Relaxed point defects in BiAlB2O6 (C2/c)

Each is one defect in a periodic cell, named by the atoms that it adds and removes. Nearby atoms may have rearranged, and its site needn't be the most stable one. Unless it was free, the lattice is the bulk crystal's, which may come from another functional.

One O vacancy (Al14B28Bi14O83), relaxed in r2SCAN:
139
Lattice="1.652 4.2338 9.6146 -10.3148 0 4.6479 17.8253 -8.4675 0.2551" pbc="T T T"
B 6.68 -3.449 1.109
O 14.444 -6.39 1.223
Al -0.33 -0.837 1.234
O 11.642 -6.47 1.504
B 14.905 -7.694 1.629
O 16.305 -7.855 2.039
O 6.879 -4.373 2.391
O -3.789 0.144 2.408
O 2.339 0.096 2.556
O 9.585 -4.102 2.653
O 4.637 -4.874 3.088
O 0.143 -0.639 3.068
O 13.503 -4.865 3.222
O 4.855 -2.123 3.43
B 5.511 -0.977 3.422
B 6.035 -4.977 3.464
O 9.343 -6.339 3.583
Al 3.459 -3.337 3.594
Bi -1.088 -2.723 3.604
B 1.517 -0.686 3.573
Al -1.051 0.842 3.599
Bi 7.973 -2.744 3.694
B -3.627 -0.716 3.694
O 2.131 -1.968 3.836
Bi 11.825 -7.155 3.92
O 6.583 -6.252 3.875
O 15.436 -6.273 4.01
B 9.75 -4.992 3.971
O -2.242 -0.601 4.141
O 2.225 -4.866 4.232
O 11.124 -4.845 4.384
O 6.171 -4.046 4.788
O -4.509 -0.161 4.773
O 1.665 0.154 4.812
O -0.038 -4.387 4.911
O 8.857 -4.425 5.023
O 4.29 -0.051 5.222
O 3.899 -3.561 5.435
O -0.572 0.63 5.426
Bi -6.686 -1.16 5.493
O 8.428 -7.818 5.615
O 12.819 -3.611 5.609
B 5.277 -3.425 5.837
O -0.361 -2.185 5.815
B 0.819 0.745 5.844
O 8.496 -2.207 5.926
O 12.886 -6.467 5.986
Al -1.753 -0.833 5.958
B -4.334 0.731 6.015
Bi 7 -5.698 6.124
Al 2.681 -5.136 6.092
O -3.069 -2.178 6.131
Bi 2.753 -1.519 6.052
Al 7.13 -0.866 6.079
Bi 16.114 -5.734 6.195
Al 11.638 -5.025 6.172
B 0.147 -3.478 6.201
O 1.331 2.061 6.237
B 9.017 -3.487 6.332
O 5.779 -2.155 6.264
B 9.543 -7.467 6.397
B 4.595 0.666 6.419
O 10.231 -6.3 6.459
O -2.956 0.645 6.485
O 1.52 -3.639 6.616
O 10.418 -3.578 6.721
O 6.012 0.557 6.718
O -5.189 0.03 7.11
O 5.429 -4.367 7.169
O 0.988 -0.126 7.151
O 14.404 -4.427 7.265
O 8.166 -4.094 7.41
O 3.704 0.164 7.515
O -1.265 -0.608 7.773
O 7.676 -0.666 7.922
O 12.133 -4.794 7.95
B 0.128 -0.761 8.201
O -1.092 2.216 8.227
O 7.804 -6.295 8.312
B 4.554 -5.007 8.265
O 3.372 -2.055 8.327
B 9.058 -0.78 8.317
Al -2.459 0.837 8.319
B 13.529 -4.953 8.356
Al 2.036 -3.428 8.422
O 12.284 -2.025 8.371
Bi -6.514 1.496 8.391
Bi 1.961 1.516 8.443
Al 10.916 -3.399 8.524
Bi 6.428 -2.707 8.511
Al 6.542 0.806 8.507
O -3.926 2.144 8.485
O 0.614 -2.064 8.585
B 8.338 -5.017 8.676
O 9.573 -2.065 8.734
B 3.873 -0.757 8.715
B 17.271 -4.946 8.843
O -3.655 -0.637 8.817
O 0.869 3.656 9.015
O 9.731 -4.903 9.091
O 5.282 -0.643 9.099
O 0.292 0.135 9.497
O 4.758 -4.078 9.565
O 13.716 -4.068 9.583
O 9.229 0.138 9.62
O 7.489 -4.386 9.804
O 3.003 -0.142 9.808
O 16.427 -4.354 9.928
O -1.965 0.569 10.148
O 11.409 -3.635 10.303
O 6.975 0.635 10.296
B -0.562 0.709 10.576
B 3.907 -3.487 10.658
B 12.838 -3.509 10.666
O 7.121 -2.171 10.709
O 2.789 2.112 10.673
Bi -2.971 2.71 10.723
Bi 1.356 -1.527 10.806
Al 10.033 -4.989 10.899
Bi 10.256 -1.507 10.893
Al 5.789 -0.772 10.887
O -6.119 2.125 10.866
O -0.045 2.025 10.953
B 7.624 -3.438 11.123
O 4.394 -2.192 11.06
B 3.214 0.747 11.08
O 9.025 -3.56 11.519
O 4.57 0.563 11.479
O 13.012 -4.496 11.853
O -0.399 -0.18 11.871
B -5.767 2.964 12.066
O 6.796 -4.056 12.205
O 2.303 0.212 12.163
O -7.082 3.582 12.397
O -2.442 2.183 12.916
O -5.171 2.151 13.103
Bi 5.059 -2.652 13.247
Al 9.594 -3.371 13.355
B 2.49 -0.741 13.431
